Relaxed structures: P-4m2 AlInAs2(001) [zincblende (100)] on I4/mmm PbF4(001)

2 cells of AlInAs2(001) on 2 of PbF4(001), with [110] along [110]; the film is strained by +3.4% and +3.4% in the plane and −3.8% along its normal. The learned potential PET-MAD placed the film on the substrate, for up to three pairs of terminations. DFT then relaxed up to 6 Å on each side of the interface, with the rest of the substrate held and the rest of the film rigid, and the same atoms of each slab alone.

The interface (8 Al, 16 As, 40 F, 8 In and 10 Pb atoms), relaxed in r2SCAN+rVV10:
82
Lattice="4.2807 4.2807 0 -4.2807 4.2807 0 0 0 56" pbc="T T F"
F -0.01 4.284 6.967
F 4.27 4.284 6.967
F -0.007 2.141 8.882
F -2.145 4.276 8.882
Pb -0.004 4.282 8.923
F 2.136 4.276 8.882
Pb 4.277 4.282 8.923
F -0.007 6.421 8.882
F 0.001 0.005 10.893
F -2.139 2.143 10.945
F 2.142 2.143 10.945
F 0.001 4.285 10.893
Pb -2.14 2.14 12.918
F 0 2.14 12.918
Pb 2.14 2.14 12.918
F -2.14 4.281 12.918
F 2.14 4.281 12.918
F 0 6.421 12.918
F 0 0 14.782
F 0 4.281 14.782
F -2.14 2.14 14.899
F 2.14 2.14 14.899
Pb 0 0 16.763
F 0 2.14 16.763
F -2.14 4.281 16.763
Pb 0 4.281 16.763
F 2.14 4.281 16.763
F 0 6.421 16.763
F -2.14 2.14 18.627
F 2.14 2.14 18.627
F 0 0 18.744
F 0 4.281 18.744
Pb -2.14 2.14 20.608
F 0 2.14 20.608
Pb 2.14 2.14 20.608
F -2.14 4.281 20.608
F 2.14 4.281 20.608
F 0 6.421 20.608
F 1.985 6.408 22.604
F -1.977 6.403 22.663
F 0.208 3.945 23.159
F 0.211 0.823 23.917
Pb 0.12 6.717 24.438
Pb 0.618 2.672 24.703
F 2.404 3.732 24.847
F -1.638 2.933 24.864
F -2.119 5.655 25.666
F 0.182 4.637 25.87
F 0.641 7.495 26.567
F -0.078 2.279 26.709
In -1.663 3.891 26.728
As 2.548 5.493 29.11
As -1.707 3.818 29.313
Al 0.345 0.392 30.356
Al 0.497 4.667 30.394
As 0.512 2.512 31.715
As 0.34 6.81 31.712
In -1.714 2.514 33.269
In -1.715 6.795 33.269
As -1.716 4.654 34.81
As 2.565 4.654 34.81
Al -3.855 4.654 36.106
Al 0.426 4.654 36.106
As 0.426 2.514 37.4
As 0.426 6.794 37.4
In -1.714 2.514 38.943
In -1.715 6.795 38.943
As -1.716 4.654 40.485
As 2.565 4.654 40.485
Al -3.855 4.654 41.78
Al 0.426 4.654 41.78
As 0.426 2.514 43.075
As 0.426 6.794 43.075
In -1.714 2.514 44.617
In -1.715 6.795 44.617
As 2.567 4.642 46.162
As -1.713 4.668 46.16
Al -3.853 4.661 47.476
Al 0.427 4.66 47.478
As 0.087 2.521 48.853
As 0.762 6.801 48.857
In -1.716 6.791 49.015

The strained slab of P-4m2 AlInAs2(001) [zincblende (100)] alone (8 Al, 16 As and 8 In atoms), relaxed in r2SCAN+rVV10:
32
Lattice="4.2807 4.2807 0 -4.2807 4.2807 0 0 0 33.6" pbc="T T F"
In -1.732 2.513 6.653
As 2.549 4.321 6.881
As -1.731 4.985 6.881
Al -3.871 4.654 8.262
Al 0.409 4.654 8.262
As 0.402 2.514 9.581
As 0.416 6.794 9.581
In -1.731 2.513 11.122
In -1.731 6.794 11.122
As -1.732 4.654 12.664
As 2.548 4.654 12.664
Al -3.872 4.653 13.959
Al 0.409 4.653 13.959
As 0.409 2.513 15.254
As 0.409 6.794 15.254
In -1.731 2.513 16.797
In -1.731 6.794 16.797
As -1.732 4.654 18.338
As 2.548 4.654 18.338
Al -3.872 4.653 19.634
Al 0.409 4.653 19.634
As 0.409 2.513 20.928
As 0.409 6.794 20.928
In -1.731 2.513 22.471
In -1.731 6.794 22.471
As 2.551 4.641 24.016
As -1.73 4.667 24.014
Al -3.869 4.66 25.33
Al 0.411 4.66 25.331
As 0.071 2.52 26.706
As 0.746 6.801 26.711
In -1.733 6.79 26.869
